Relaxed structures from a DFT study of an S vacancy near the interface of amorphous SiO2 on monolayer MoS2

They can include metastable forms and reference structures, such as a clean host or a free molecule. Learned potentials proposed many of the starting structures, and made any amorphous part.

A reaction's end (H9Mo16O86S31Si41, charge +1), relaxed in HSE06+D3(BJ):
183
Lattice="12.6898 0 0 0 10.9897 0 0 0 22.2049" pbc="T T T"
S 0.762 0.089 1.496
S 3.957 0.098 1.508
S 7.119 0.065 1.535
S 10.294 0.054 1.527
S 2.361 2.823 1.451
S 5.525 2.796 1.494
S 8.71 2.798 1.523
S 11.894 2.786 1.484
S 0.806 5.567 1.486
S 3.922 5.564 1.494
S 7.122 5.555 1.527
S 10.304 5.558 1.516
S 5.534 8.312 1.542
S 8.714 8.313 1.533
S 11.883 8.307 1.528
S 2.374 8.311 1.555
Mo 0.823 1.927 2.998
Mo 3.901 1.949 3.001
Mo 2.364 4.597 3
Mo 5.508 4.631 3.035
Mo 11.913 4.631 3.02
Mo 2.356 10.177 3.046
Mo 7.113 1.898 3.063
Mo 10.308 1.889 3.056
Mo 8.718 4.631 3.054
Mo 0.782 7.384 3.062
Mo 3.94 7.378 3.07
Mo 7.133 7.387 3.064
Mo 10.302 7.388 3.062
Mo 8.706 10.134 3.07
Mo 11.888 10.146 3.062
Mo 5.529 10.159 3.067
S 11.96 2.824 4.546
S 0.806 0.139 4.574
S 7.12 0.075 4.607
S 10.295 0.059 4.589
S 3.897 0.159 4.564
S 5.463 2.826 4.574
S 8.718 2.809 4.598
S 0.808 5.491 4.568
S 3.91 5.487 4.574
S 7.114 5.537 4.58
S 10.321 5.537 4.574
S 2.356 8.328 4.592
S 5.535 8.297 4.584
S 8.716 8.295 4.603
S 11.891 8.303 4.602
H 5.152 9.073 6.418
H 4.381 10.464 6.476
O 11.16 1.412 7.077
O 4.799 9.766 7.051
H 11.876 6.727 7.304
H 10.821 0.591 7.436
O 10.974 3.983 7.683
H 10.221 8.284 7.721
O 11.059 6.657 7.801
O 9.688 9.096 7.766
O 0.642 2.76 7.916
Si 11.701 2.586 8.038
O 7.218 9.882 8.05
Si 5.713 10.188 8.464
O 5.267 0.701 8.698
Si 10.833 5.277 8.651
Si 8.445 9.066 8.782
O 3.092 2.151 8.88
Si 1.53 2.344 9.215
O 9.33 5.35 9.223
O 7.969 7.58 9.165
O 5.499 3.158 9.479
O 6.62 5.409 9.525
Si 4.54 1.885 9.555
O 11.399 2.225 9.604
O 5.232 9.168 9.566
O 0.92 0.909 9.733
O 11.981 5.131 9.774
Si 8.035 6.117 9.827
O 8.731 9.845 10.153
Si 5.542 4.527 10.339
O 4.065 5.155 10.303
Si 12.146 1.054 10.445
O 1.286 3.453 10.38
O 11.185 10.746 10.405
O 1.64 6.03 10.458
Si 0.558 4.861 10.729
O 3.626 7.638 10.833
Si 4.478 8.953 10.985
O 4.416 1.547 11.12
Si 3.105 6.159 11.11
Si 9.704 10.717 11.073
O 9.113 1.242 11.153
O 3.466 10.173 11.244
O 8.127 6.068 11.437
O 5.865 4.359 11.919
O 12.451 1.437 11.985
O 10.559 5.993 12.017
Si 3.742 0.501 12.15
O 5.607 8.887 12.136
O 9.167 3.669 12.2
O 0.159 4.979 12.305
O 7.003 2.16 12.45
Si 8.624 2.158 12.401
Si 9.159 5.288 12.397
O 0.774 10.048 12.531
O 9.75 10.104 12.57
O 2.362 1.13 12.673
O 3.068 5.884 12.707
O 12.53 7.601 12.772
Si 0.838 0.642 12.895
Si 11.88 6.133 12.93
Si 6.075 3.302 13.12
O 4.761 0.045 13.319
Si 0.704 8.751 13.491
Si 5.836 9.822 13.453
O 7.328 10.39 13.513
O 9.106 1.352 13.738
O 2.207 8.171 13.723
O 4.681 2.77 13.757
Si 8.881 10.725 13.805
O 8.878 5.589 13.943
Si 2.749 6.683 14.08
O 0.427 0.864 14.426
O 6.889 3.908 14.386
O 11.407 5.993 14.471
O 5.593 8.953 14.769
O 4.126 6.773 14.931
O 0.073 9.273 14.899
O 1.58 5.976 14.968
Si 9.908 6.045 15.097
O 9.363 10.09 15.184
Si 4.084 2.845 15.271
O 2.84 3.838 15.279
O 9.332 7.483 15.538
Si 0.281 10.731 15.584
O 3.592 1.399 15.777
Si 4.854 7.938 15.776
Si 6.786 3.664 15.987
Si 1.805 4.791 16.054
O 5.215 3.418 16.284
O 9.932 5.013 16.332
Si 9.244 8.91 16.275
O 7.618 2.34 16.438
O 1.644 10.719 16.436
O 11.77 0.21 16.507
O 0.52 3.903 16.52
O 3.744 8.763 16.609
O 7.39 4.895 16.854
O 5.948 7.391 16.852
Si 2.685 0.829 16.985
O 7.847 9.147 17.081
O 10.505 8.922 17.261
O 2.433 5.417 17.415
Si 8.875 4.891 17.549
O 9.618 1.085 17.613
O 1.9 2.021 17.731
Si 11.175 0.806 17.875
Si 8.387 2.081 17.854
Si 0.621 3.012 17.896
Si 6.675 8.389 17.925
O 3.633 0.051 18.029
Si 3.869 9.44 18.076
O 11.986 2.163 18.234
O 9 3.501 18.355
O 9.191 6.105 18.535
O 5.442 9.286 18.521
O 12.655 8.465 18.713
Si 11.15 9.066 18.731
H 6.79 0.814 18.81
O 7.373 1.551 18.992
Si 2.093 5.224 19.003
O 2.725 8.775 18.996
O 11.28 10.663 19.039
O 0.974 4.037 19.097
O 7.418 7.789 19.225
H 3.964 4.133 19.546
O 1.501 6.569 19.64
Si 1.321 8.17 19.562
Si 8.884 7.221 19.658
O 10.104 8.297 19.715
O 3.432 4.873 19.838
O 1.023 8.82 21.008
O 8.791 6.602 21.141
H 8.021 6.078 21.364
H 1.714 8.752 21.671
